Relaxed structures from a DFT study of interstitial H in ZnTe (F-43m)

They can include metastable forms and reference structures, such as a clean host or a free molecule. Learned potentials proposed many of the starting structures, and made any amorphous part.

The perfect supercell (128 Te and 128 Zn atoms), relaxed in HSE06:
256
Lattice="-12.2924 12.2924 12.2924 12.2924 -12.2924 12.2924 12.2924 12.2924 -12.2924" pbc="T T T"
Zn 12.292 9.219 -9.219
Zn 9.219 12.292 -9.219
Te 7.682 7.683 -7.683
Te 13.828 7.683 -7.683
Te 10.755 10.756 -7.683
Te 7.682 13.829 -7.683
Zn 6.146 6.146 -6.146
Zn 12.292 6.146 -6.146
Zn 9.219 9.219 -6.146
Zn 6.146 12.292 -6.146
Te 7.682 4.61 -4.609
Te 13.828 4.61 -4.609
Te 4.609 7.683 -4.609
Te 10.755 7.683 -4.609
Te 7.682 10.756 -4.609
Te 4.609 13.829 -4.609
Zn 6.146 3.073 -3.073
Zn 12.292 3.073 -3.073
Zn 18.438 3.073 -3.073
Zn 3.073 6.146 -3.073
Zn 9.219 6.146 -3.073
Zn 15.365 6.146 -3.073
Zn 6.146 9.219 -3.073
Zn 12.292 9.219 -3.073
Zn 3.072 12.292 -3.073
Zn 9.219 12.292 -3.073
Zn 6.146 15.366 -3.073
Zn 3.073 18.439 -3.073
Te 1.536 1.537 -1.536
Te 7.682 1.537 -1.536
Te 13.828 1.537 -1.536
Te 19.975 1.537 -1.536
Te 4.609 4.61 -1.536
Te 10.755 4.61 -1.536
Te 16.901 4.61 -1.536
Te 1.536 7.683 -1.536
Te 7.682 7.683 -1.536
Te 13.828 7.683 -1.536
Te 4.609 10.756 -1.536
Te 10.755 10.756 -1.536
Te 1.536 13.829 -1.536
Te 7.682 13.829 -1.536
Te 4.609 16.902 -1.536
Te 1.536 19.975 -1.536
Zn -0.001 0 0
Zn 6.146 0 0
Zn 12.292 0 0
Zn 18.438 0 0
Zn 3.073 3.073 0
Zn 9.219 3.073 0
Zn 15.365 3.073 0
Zn -0.001 6.146 0
Zn 6.146 6.146 0
Zn 12.292 6.146 0
Zn 3.072 9.219 0
Zn 9.219 9.219 0
Zn -0.001 12.292 0
Zn 6.146 12.292 0
Zn 3.073 15.366 0
Zn -0.001 18.439 0
Te 1.536 -1.537 1.537
Te 7.682 -1.537 1.537
Te 13.828 -1.537 1.537
Te 19.975 -1.537 1.537
Te -1.537 1.537 1.537
Te 4.609 1.537 1.537
Te 10.755 1.537 1.537
Te 16.901 1.537 1.537
Te 1.536 4.61 1.537
Te 7.682 4.61 1.537
Te 13.828 4.61 1.537
Te -1.537 7.683 1.537
Te 4.609 7.683 1.537
Te 10.755 7.683 1.537
Te 1.536 10.756 1.537
Te 7.682 10.756 1.537
Te -1.537 13.829 1.537
Te 4.609 13.829 1.537
Te 1.536 16.902 1.537
Te -1.537 19.975 1.537
Zn 6.146 -3.073 3.073
Zn 12.292 -3.073 3.073
Zn 18.438 -3.073 3.073
Zn 3.073 0 3.073
Zn 9.219 0 3.073
Zn 15.365 0 3.073
Zn -0.001 3.073 3.073
Zn 6.146 3.073 3.073
Zn 12.292 3.073 3.073
Zn 18.438 3.073 3.073
Zn -3.074 6.146 3.073
Zn 3.072 6.146 3.073
Zn 9.219 6.146 3.073
Zn 15.365 6.146 3.073
Zn -0.001 9.219 3.073
Zn 6.146 9.219 3.073
Zn 12.292 9.219 3.073
Zn -3.074 12.292 3.073
Zn 3.072 12.292 3.073
Zn 9.219 12.292 3.073
Zn -0.001 15.366 3.073
Zn 6.146 15.366 3.073
Zn -3.074 18.439 3.073
Zn 3.073 18.439 3.073
Te 7.682 -4.61 4.61
Te 13.828 -4.61 4.61
Te 4.609 -1.537 4.61
Te 10.755 -1.537 4.61
Te 16.901 -1.537 4.61
Te 1.536 1.537 4.61
Te 7.682 1.537 4.61
Te 13.828 1.537 4.61
Te -1.537 4.61 4.61
Te 4.609 4.61 4.61
Te 10.755 4.61 4.61
Te 16.901 4.61 4.61
Te -4.61 7.683 4.61
Te 1.536 7.683 4.61
Te 7.682 7.683 4.61
Te 13.828 7.683 4.61
Te -1.537 10.756 4.61
Te 4.609 10.756 4.61
Te 10.755 10.756 4.61
Te -4.61 13.829 4.61
Te 1.536 13.829 4.61
Te 7.682 13.829 4.61
Te -1.537 16.902 4.61
Te 4.609 16.902 4.61
Zn 6.146 -6.146 6.146
Zn 12.292 -6.146 6.146
Zn 3.073 -3.073 6.146
Zn 9.219 -3.073 6.146
Zn 15.365 -3.073 6.146
Zn -0.001 0 6.146
Zn 6.146 0 6.146
Zn 12.292 0 6.146
Zn -3.074 3.073 6.146
Zn 3.073 3.073 6.146
Zn 9.219 3.073 6.146
Zn 15.365 3.073 6.146
Zn -6.147 6.146 6.146
Zn -0.001 6.146 6.146
Zn 6.146 6.146 6.146
Zn 12.292 6.146 6.146
Zn -3.074 9.219 6.146
Zn 3.072 9.219 6.146
Zn 9.219 9.219 6.146
Zn -6.147 12.292 6.146
Zn -0.001 12.292 6.146
Zn 6.146 12.292 6.146
Zn -3.074 15.366 6.146
Zn 3.073 15.366 6.146
Te 7.682 -7.683 7.683
Te 13.828 -7.683 7.683
Te 4.609 -4.61 7.683
Te 10.755 -4.61 7.683
Te 1.536 -1.537 7.683
Te 7.682 -1.537 7.683
Te 13.828 -1.537 7.683
Te -1.537 1.536 7.683
Te 4.609 1.536 7.683
Te 10.755 1.537 7.683
Te -4.61 4.61 7.683
Te 1.536 4.61 7.683
Te 7.682 4.61 7.683
Te 13.828 4.61 7.683
Te -7.683 7.683 7.683
Te -1.537 7.683 7.683
Te 4.609 7.683 7.683
Te 10.755 7.683 7.683
Te -4.61 10.756 7.683
Te 1.536 10.756 7.683
Te 7.682 10.756 7.683
Te -7.683 13.829 7.683
Te -1.537 13.829 7.683
Te 4.609 13.829 7.683
Zn 12.292 -9.219 9.22
Zn 9.219 -6.146 9.22
Zn 6.146 -3.073 9.22
Zn 12.292 -3.073 9.22
Zn 3.073 0 9.22
Zn 9.219 0 9.219
Zn -0.001 3.073 9.22
Zn 6.146 3.073 9.219
Zn 12.292 3.073 9.219
Zn -3.074 6.146 9.22
Zn 3.073 6.146 9.22
Zn 9.219 6.146 9.219
Zn -6.147 9.219 9.22
Zn -0.001 9.219 9.22
Zn 6.146 9.219 9.22
Zn 12.292 9.219 9.22
Zn -9.22 12.292 9.22
Zn -3.074 12.292 9.22
Zn 3.072 12.292 9.22
Zn 9.219 12.292 9.22
Te 10.755 -7.683 10.756
Te 7.682 -4.61 10.756
Te 4.609 -1.537 10.756
Te 10.755 -1.537 10.756
Te 1.536 1.537 10.756
Te 7.682 1.537 10.756
Te -1.537 4.61 10.756
Te 4.609 4.61 10.756
Te 10.755 4.61 10.756
Te -4.61 7.683 10.756
Te 1.536 7.683 10.756
Te 7.682 7.683 10.756
Te -7.683 10.756 10.756
Te -1.537 10.756 10.756
Te 4.609 10.756 10.756
Te 10.755 10.756 10.756
Zn 9.219 -9.219 12.293
Zn 6.146 -6.146 12.293
Zn 3.073 -3.073 12.293
Zn 9.219 -3.073 12.293
Zn -0.001 0 12.293
Zn 6.146 0 12.293
Zn -3.074 3.073 12.293
Zn 3.073 3.073 12.293
Zn 9.219 3.073 12.293
Zn -6.147 6.146 12.293
Zn -0.001 6.146 12.293
Zn 6.146 6.146 12.293
Zn -9.22 9.219 12.293
Zn -3.074 9.219 12.293
Zn 3.073 9.219 12.293
Zn 9.219 9.219 12.293
Te 7.682 -7.683 13.829
Te 4.609 -4.61 13.829
Te 1.536 -1.537 13.829
Te 7.682 -1.537 13.829
Te -1.537 1.537 13.829
Te 4.609 1.537 13.829
Te -4.61 4.61 13.829
Te 1.536 4.61 13.829
Te 7.682 4.61 13.829
Te -7.683 7.683 13.829
Te -1.537 7.683 13.829
Te 4.609 7.683 13.829
Zn 6.146 -3.073 15.366
Zn 3.073 0 15.366
Zn -0.001 3.073 15.366
Zn 6.146 3.073 15.366
Zn -3.074 6.146 15.366
Zn 3.073 6.146 15.366
Te 4.609 -1.537 16.902
Te 1.536 1.537 16.902
Te -1.537 4.61 16.902
Te 4.609 4.61 16.902
Zn 3.072 -3.073 18.439
Zn -0.001 0 18.439
Zn -3.074 3.073 18.439
Zn 3.073 3.073 18.439
Te 1.536 -1.537 19.975
Te -1.537 1.537 19.975

A periodic cell (1 H, 128 Te and 128 Zn atoms, charge +1), relaxed in HSE06:
257
Lattice="-12.2924 12.2924 12.2924 12.2924 -12.2924 12.2924 12.2924 12.2924 -12.2924" pbc="T T T"
Zn 12.205 9.1 -9.1
Te 10.746 10.762 -7.671
Te 7.681 13.83 -7.682
Te 13.847 7.641 -7.641
Zn 6.141 6.142 -6.142
Zn 12.278 6.113 -6.114
Zn 9.203 9.21 -6.132
Te 7.68 4.608 -4.608
Te 13.831 4.596 -4.596
Te 4.61 7.685 -4.61
Te 10.752 7.68 -4.606
Te 7.679 10.757 -4.607
Zn 6.148 3.071 -3.071
Zn 12.287 3.064 -3.064
Zn 18.427 3.081 -3.081
Zn 9.214 6.143 -3.068
Zn 15.361 6.144 -3.067
Zn 3.073 6.155 -3.072
Zn 6.143 9.219 -3.07
Zn 12.288 9.215 -3.066
Zn 3.073 12.292 -3.074
Zn 9.218 12.29 -3.07
Zn 6.149 15.36 -3.078
Te 7.685 1.536 -1.536
Te 13.828 1.533 -1.533
Te 19.966 1.541 -1.541
Te 4.61 4.611 -1.537
Te 10.754 4.609 -1.536
Te 16.899 4.61 -1.534
Te 1.537 7.688 -1.538
Te 7.681 7.683 -1.536
Te 13.827 7.682 -1.535
Te 4.609 10.757 -1.537
Te 10.755 10.755 -1.536
Te 1.537 13.828 -1.537
Te 7.683 13.828 -1.539
Te 4.612 16.897 -1.54
Zn 6.167 -0.003 0.003
Zn 12.291 -0.001 0.001
Zn 18.419 0.009 -0.009
Zn 3.079 3.111 0.027
Zn 9.222 3.074 0.003
Zn 15.359 3.075 0
Zn 12.29 6.146 0.001
Zn 6.148 6.151 0.002
Zn 3.073 9.224 0.001
Zn 9.218 9.219 0
Zn 0.001 12.293 0.002
Zn 6.147 12.291 -0.002
Zn 3.077 15.358 -0.005
Zn 0.002 18.417 0.003
H 0.814 -0.811 0.811
Te 7.692 -1.538 1.537
Te 13.828 -1.536 1.536
Te 19.949 -1.537 1.536
Te 4.621 1.546 1.53
Te 10.757 1.538 1.537
Te 16.896 1.539 1.537
Te 1.536 4.635 1.536
Te 7.686 4.613 1.535
Te 13.827 4.61 1.536
Te -1.539 7.688 1.537
Te 4.612 7.687 1.535
Te 10.755 7.684 1.535
Te 1.535 10.757 1.536
Te 7.682 10.756 1.534
Te -1.538 13.828 1.537
Te 4.61 13.827 1.535
Te 1.537 16.893 1.538
Te 1.776 -1.776 1.776
Zn 6.178 -3.078 3.078
Zn 12.291 -3.07 3.069
Zn 18.42 -3.084 3.083
Zn 9.227 0.005 3.077
Zn 15.36 -0.001 3.073
Zn 21.473 -0.026 3.079
Zn 0.026 3.112 3.079
Zn 6.161 3.089 3.082
Zn 12.293 3.074 3.073
Zn 18.429 3.072 3.074
Zn 9.223 6.149 3.073
Zn 15.364 6.144 3.069
Zn -3.073 6.155 3.074
Zn 3.083 6.164 3.083
Zn 0.001 9.224 3.073
Zn 6.148 9.223 3.072
Zn 12.293 9.219 3.068
Zn -3.075 12.292 3.073
Zn 3.069 12.293 3.069
Zn 9.218 12.292 3.067
Zn -0.005 15.358 3.077
Zn 6.148 15.359 3.069
Zn 3.078 18.406 3.078
Zn 3.192 0.086 3.192
Te 7.694 -4.616 4.616
Te 13.83 -4.603 4.603
Te 19.971 -4.612 4.611
Te 10.757 -1.535 4.61
Te 16.897 -1.535 4.612
Te 1.53 1.546 4.621
Te 7.687 1.54 4.612
Te 13.827 1.537 4.609
Te -1.538 4.611 4.61
Te 4.611 4.614 4.611
Te 10.756 4.611 4.609
Te 16.899 4.61 4.61
Te -4.61 7.685 4.61
Te 1.535 7.687 4.612
Te 7.682 7.683 4.607
Te 13.827 7.681 4.605
Te -1.537 10.757 4.609
Te 4.603 10.755 4.603
Te 10.754 10.755 4.604
Te 1.535 13.827 4.61
Te 7.683 13.826 4.607
Te -1.54 16.898 4.612
Te 4.616 16.891 4.616
Te 4.652 -1.554 4.651
Zn 6.147 -6.147 6.147
Zn 12.287 -6.131 6.131
Zn 9.226 -3.069 6.148
Zn 15.361 -3.072 6.148
Zn 12.293 0.002 6.147
Zn 18.434 -0.003 6.148
Zn -3.071 3.071 6.148
Zn 9.225 3.078 6.149
Zn 15.365 3.07 6.143
Zn -6.142 6.142 6.141
Zn 12.295 6.144 6.142
Zn 0.002 6.151 6.148
Zn 6.15 6.151 6.15
Zn -3.07 9.219 6.143
Zn 3.072 9.223 6.148
Zn 9.22 9.219 6.137
Zn -0.002 12.292 6.147
Zn 6.131 12.298 6.131
Zn -3.079 15.36 6.15
Zn 3.069 15.359 6.148
Zn 3.078 -3.078 6.178
Zn 0.003 -0.003 6.167
Zn 6.179 0.014 6.179
Zn 3.082 3.089 6.16
Te 7.682 -7.682 7.682
Te 13.837 -7.66 7.66
Te 4.616 -4.616 7.693
Te 10.758 -4.607 7.683
Te 1.537 -1.538 7.691
Te 7.697 -1.539 7.697
Te 13.828 -1.534 7.682
Te -1.536 1.536 7.684
Te 4.612 1.54 7.687
Te 10.757 1.538 7.683
Te 16.901 1.536 7.681
Te -4.608 4.608 7.68
Te 1.535 4.613 7.685
Te 7.684 4.612 7.684
Te 13.827 4.607 7.679
Te -7.681 7.681 7.679
Te -1.536 7.683 7.681
Te 4.607 7.682 7.682
Te 10.755 7.682 7.681
Te 7.66 10.747 7.66
Te -4.607 10.757 7.679
Te 1.534 10.756 7.682
Te -7.683 13.83 7.681
Te -1.539 13.828 7.683
Te 4.606 13.827 7.682
Zn 12.279 -9.167 9.167
Zn 9.211 -6.135 9.212
Zn 6.148 -3.069 9.226
Zn 12.292 -3.067 9.218
Zn 3.077 0.004 9.226
Zn 9.229 0.005 9.229
Zn 0.003 3.074 9.222
Zn 6.149 3.078 9.224
Zn 12.295 3.07 9.219
Zn -3.068 6.143 9.214
Zn 3.073 6.149 9.222
Zn 9.221 6.144 9.221
Zn 15.374 6.132 9.204
Zn -6.132 9.21 9.204
Zn 0.001 9.219 9.218
Zn 6.137 9.219 9.22
Zn 12.319 9.213 9.181
Zn -3.07 12.29 9.219
Zn 3.067 12.292 9.218
Zn 9.166 12.305 9.167
Te 13.858 -10.704 10.704
Te 13.823 7.671 10.747
Te 10.703 10.726 10.704
Te -7.671 10.762 10.747
Te 10.751 -7.674 10.751
Te 7.683 -4.607 10.758
Te 4.61 -1.535 10.757
Te 10.759 -1.536 10.76
Te 1.537 1.537 10.756
Te 7.683 1.538 10.757
Te -1.535 4.609 10.754
Te 4.609 4.611 10.756
Te 10.756 4.608 10.756
Te -4.605 7.68 10.752
Te 1.535 7.684 10.755
Te 7.681 7.682 10.755
Te -1.536 10.755 10.755
Te 4.604 10.755 10.754
Zn 11.886 -11.887 11.886
Zn -9.099 9.099 12.206
Zn 9.166 -9.167 12.28
Zn 6.13 -6.131 12.287
Zn 12.283 -6.127 12.284
Zn 3.069 -3.069 12.291
Zn 9.218 -3.067 12.292
Zn 0.001 -0.002 12.291
Zn 6.146 0.002 12.293
Zn -3.064 3.063 12.287
Zn 3.073 3.074 12.293
Zn 9.218 3.07 12.295
Zn -6.113 6.112 12.277
Zn 0.001 6.146 12.29
Zn 6.141 6.144 12.295
Zn -3.065 9.215 12.288
Zn 3.068 9.219 12.293
Zn 9.18 9.213 12.319
Te 7.66 -7.66 13.837
Te 4.603 -4.603 13.83
Te 1.535 -1.536 13.828
Te 7.682 -1.534 13.828
Te -1.533 1.532 13.828
Te 4.608 1.537 13.828
Te -4.595 4.595 13.831
Te 1.536 4.61 13.826
Te 7.679 4.607 13.827
Te -7.64 7.64 13.847
Te -1.535 7.682 13.827
Te 4.605 7.68 13.827
Te 10.746 7.671 13.823
Te 10.703 -10.704 13.858
Zn 6.148 -3.072 15.362
Zn 3.073 -0.001 15.361
Zn 0 3.074 15.359
Zn 6.143 3.07 15.366
Zn -3.066 6.144 15.361
Zn 3.069 6.144 15.365
Zn 9.203 6.132 15.374
Te 4.611 -1.535 16.898
Te 1.537 1.538 16.897
Te 7.681 1.536 16.901
Te -1.534 4.609 16.899
Te 4.61 4.61 16.9
Zn 3.083 -3.084 18.421
Zn -0.009 0.009 18.419
Zn 6.148 -0.003 18.434
Zn -3.081 3.081 18.427
Zn 3.073 3.072 18.43
Te 1.536 -1.536 19.95
Te -1.542 1.541 19.966
Zn 3.079 -0.027 21.474

A periodic cell (1 H, 128 Te and 128 Zn atoms, charge -1), relaxed in HSE06:
257
Lattice="-12.2924 12.2924 12.2924 12.2924 -12.2924 12.2924 12.2924 12.2924 -12.2924" pbc="T T T"
Zn 12.301 9.213 -9.211
Zn 9.221 12.29 -9.215
Te 10.759 10.755 -7.681
Te 7.685 13.827 -7.68
Zn 9.219 9.214 -6.153
Zn 12.301 6.151 -6.144
Zn 15.36 9.214 -6.141
Zn 6.145 12.291 -6.145
Zn 9.216 15.363 -6.131
Te 7.684 4.61 -4.612
Te 10.756 7.684 -4.61
Te 16.903 7.676 -4.619
Te 7.683 10.744 -4.62
Zn 6.15 3.075 -3.071
Zn 12.3 3.079 -3.081
Zn 9.221 6.149 -3.073
Zn 15.363 6.151 -3.082
Zn 6.145 9.2 -3.092
Zn 12.289 9.224 -3.07
Zn 9.235 12.287 -3.096
Zn 6.136 15.386 -3.097
Zn 3.075 18.441 -3.07
Te 4.574 10.699 -1.572
Te 7.621 13.773 -1.616
Te 1.54 1.537 -1.531
Te 7.684 1.538 -1.535
Te 13.829 1.539 -1.538
Te 4.61 4.61 -1.536
Te 10.757 4.609 -1.539
Te 16.903 4.61 -1.543
Te 7.684 7.683 -1.537
Te 13.829 7.684 -1.537
Te 10.753 10.756 -1.534
Te 4.608 16.911 -1.537
Te 1.537 19.977 -1.532
Zn 6.094 12.256 -0.051
Zn -0.005 0.005 0.003
Zn 6.147 -0.001 0.002
Zn 3.074 3.075 0.005
Zn 9.219 3.076 -0.001
Zn 15.368 3.076 -0.006
Zn 21.506 3.069 -0.002
Zn 12.292 6.149 -0.002
Zn 18.439 6.142 -0.005
Zn 6.145 6.151 0
Zn 3.053 9.2 -0.001
Zn 9.205 9.231 0.014
Zn 0.001 12.291 0
Zn 3.048 15.386 -0.009
Zn 0.008 18.437 0.011
Zn 8.708 14.894 0.511
Te 1.527 -1.526 1.541
Te 7.682 -1.535 1.537
Te 13.837 -1.526 1.532
Te 19.974 -1.535 1.537
Te -1.541 1.54 1.539
Te 4.61 1.538 1.539
Te 10.754 1.538 1.535
Te 16.905 1.54 1.534
Te 1.533 4.61 1.539
Te 7.682 4.613 1.537
Te 13.831 4.61 1.535
Te 4.608 7.683 1.539
Te 10.756 7.683 1.535
Te 1.525 10.744 1.537
Te 7.682 10.774 1.537
Te -1.534 13.827 1.539
Te 4.529 13.773 1.475
H 7.682 13.94 1.537
Te -1.536 19.977 1.539
Te 1.542 16.918 1.551
Te 4.578 19.993 1.552
Zn 6.657 14.893 2.562
Zn 12.299 -3.063 3.062
Zn 3.073 0.002 3.079
Zn 9.217 -0.001 3.072
Zn 15.37 0.005 3.07
Zn -0.004 3.076 3.079
Zn 6.145 3.076 3.074
Zn 12.29 3.075 3.069
Zn 18.443 3.07 3.076
Zn -3.075 6.142 3.078
Zn 3.072 6.149 3.076
Zn 15.377 6.136 3.074
Zn 9.219 6.151 3.074
Zn -0.008 9.214 3.074
Zn 6.159 9.231 3.06
Zn 12.311 9.2 3.074
Zn -3.069 12.29 3.075
Zn 3.049 12.287 3.089
Zn 9.27 12.256 3.125
Zn 0.014 15.363 3.071
Zn -3.069 18.434 3.072
Zn 3.134 18.384 3.148
Te 4.704 16.798 4.515
Te 7.667 -4.591 4.641
Te 4.606 -1.535 4.613
Te 10.753 -1.537 4.607
Te 16.901 -1.536 4.608
Te 1.535 1.539 4.612
Te 7.68 1.538 4.609
Te 13.824 1.537 4.604
Te -1.539 4.61 4.616
Te 4.607 4.609 4.612
Te 10.755 4.61 4.609
Te 16.91 4.605 4.614
Te -4.608 7.685 4.611
Te 1.535 7.684 4.61
Te 7.68 7.683 4.611
Te 13.843 7.668 4.614
Te 10.79 10.699 4.645
Te -1.536 10.755 4.614
Te 4.611 10.756 4.607
Te -4.608 13.833 4.606
Te 1.542 13.843 4.625
Te -1.531 16.903 4.608
Te 1.545 19.968 4.608
Te 7.743 13.773 4.689
Zn 12.289 -6.144 6.144
Zn 15.361 -3.076 6.141
Zn 6.14 0.002 6.146
Zn 12.285 -0.001 6.139
Zn 9.214 3.075 6.145
Zn 15.36 3.071 6.141
Zn 6.143 6.149 6.147
Zn 12.294 6.142 6.149
Zn 3.075 9.224 6.143
Zn -6.144 12.297 6.142
Zn 0.007 12.301 6.142
Zn -3.068 15.369 6.143
Zn 3.124 15.446 6.095
Zn 6.071 18.384 6.085
Zn 9.207 -3.063 6.154
Zn -0.005 0.008 6.154
Zn 3.064 3.079 6.155
Zn -6.136 6.144 6.155
Zn 0.001 6.151 6.156
Zn -3.066 9.213 6.156
Zn 9.22 9.2 6.166
Zn 6.129 12.287 6.17
Te 7.668 -7.667 7.676
Te 13.827 -7.684 7.682
Te 10.75 -4.608 7.682
Te 16.898 -4.624 7.668
Te 1.534 -1.534 7.685
Te 7.677 -1.526 7.692
Te 13.819 -1.54 7.674
Te 4.607 1.539 7.683
Te 10.75 1.537 7.679
Te 16.89 1.535 7.674
Te -1.522 1.55 7.689
Te -4.596 4.625 7.69
Te 1.531 4.611 7.688
Te 7.68 4.61 7.685
Te 13.829 4.608 7.684
Te -7.679 7.685 7.684
Te -1.539 7.676 7.692
Te 4.608 7.684 7.684
Te 10.759 7.668 7.698
Te 7.682 10.744 7.694
Te -4.606 10.767 7.674
Te 1.537 10.759 7.681
Te -7.678 13.829 7.687
Te -1.536 13.832 7.682
Te 4.594 13.843 7.677
Te 1.54 16.903 7.679
Zn 12.297 -9.222 9.224
Zn 15.362 -6.15 9.217
Zn 9.207 -6.148 9.211
Zn 6.137 -3.08 9.21
Zn 12.286 -3.076 9.216
Zn 3.065 0.008 9.223
Zn 9.216 0.005 9.224
Zn 15.358 -0.007 9.213
Zn 6.139 3.076 9.223
Zn 12.287 3.071 9.215
Zn 9.219 6.136 9.231
Zn 3.063 6.151 9.218
Zn -6.135 9.229 9.212
Zn 0.004 9.214 9.215
Zn 6.145 9.214 9.227
Zn 12.295 9.217 9.225
Zn -9.213 12.291 9.226
Zn -3.068 12.294 9.22
Zn 3.076 12.301 9.212
Zn 9.219 12.291 9.218
Zn 6.148 15.363 9.204
Zn -0.052 3.153 9.271
Zn -2.999 6.091 9.281
Te 13.82 1.535 10.745
Te 1.53 1.55 10.741
Te -4.595 7.701 10.725
Te 10.747 -7.687 10.751
Te 7.68 -4.608 10.755
Te 13.813 -4.624 10.752
Te 4.608 -1.538 10.752
Te 10.753 -1.537 10.756
Te 7.679 1.54 10.76
Te 4.602 4.61 10.757
Te 10.76 4.605 10.764
Te 1.527 7.676 10.758
Te 7.682 7.677 10.763
Te -7.681 10.755 10.759
Te -1.534 10.757 10.753
Te 4.605 10.755 10.755
Te 10.756 10.756 10.758
Te 7.679 13.827 10.753
Te -1.632 4.506 10.851
Zn -0.063 6.091 12.218
Zn 12.28 -6.156 12.292
Zn 3.08 -3.079 12.292
Zn 9.216 -3.074 12.291
Zn 0.023 -0.005 12.277
Zn 6.141 -0.003 12.291
Zn 3.058 3.071 12.295
Zn 9.221 3.07 12.298
Zn 6.14 6.142 12.294
Zn -6.181 6.226 12.259
Zn -9.227 9.229 12.304
Zn -3.074 9.216 12.293
Zn 3.063 9.213 12.285
Zn 9.22 9.218 12.295
Zn -0.001 12.294 12.287
Zn 6.144 12.29 12.288
Te 7.682 -7.684 13.829
Te 4.616 -4.615 13.829
Te 10.748 -4.615 13.829
Te 1.547 -1.548 13.829
Te 7.682 -1.535 13.829
Te 4.606 1.535 13.826
Te 1.529 4.625 13.815
Te 7.682 4.608 13.829
Te -4.61 4.822 13.829
Te -1.507 7.701 13.814
Te 4.608 7.685 13.827
Te -1.458 1.481 13.891
Zn 6.148 -3.074 15.367
Zn 3.071 -0.001 15.366
Zn 0.024 3.093 15.375
Zn 6.143 3.07 15.361
Zn 3.064 6.144 15.355
Zn -3.04 6.226 15.399
Zn -6.146 9.216 15.365
Zn 6.145 9.218 15.363
Te 4.611 -1.537 16.903
Te 1.545 1.535 16.914
Te -1.537 4.619 16.903
Te 4.604 4.605 16.894
Te 1.535 7.685 16.897
Te 7.682 7.677 16.896
Zn 3.078 -3.076 18.442
Zn 0.006 -0.007 18.445
Zn 3.077 3.071 18.444
Zn 6.145 6.136 18.427
Zn -3.064 3.093 18.463
Te 1.545 -1.54 19.984
Te -1.526 1.535 19.984
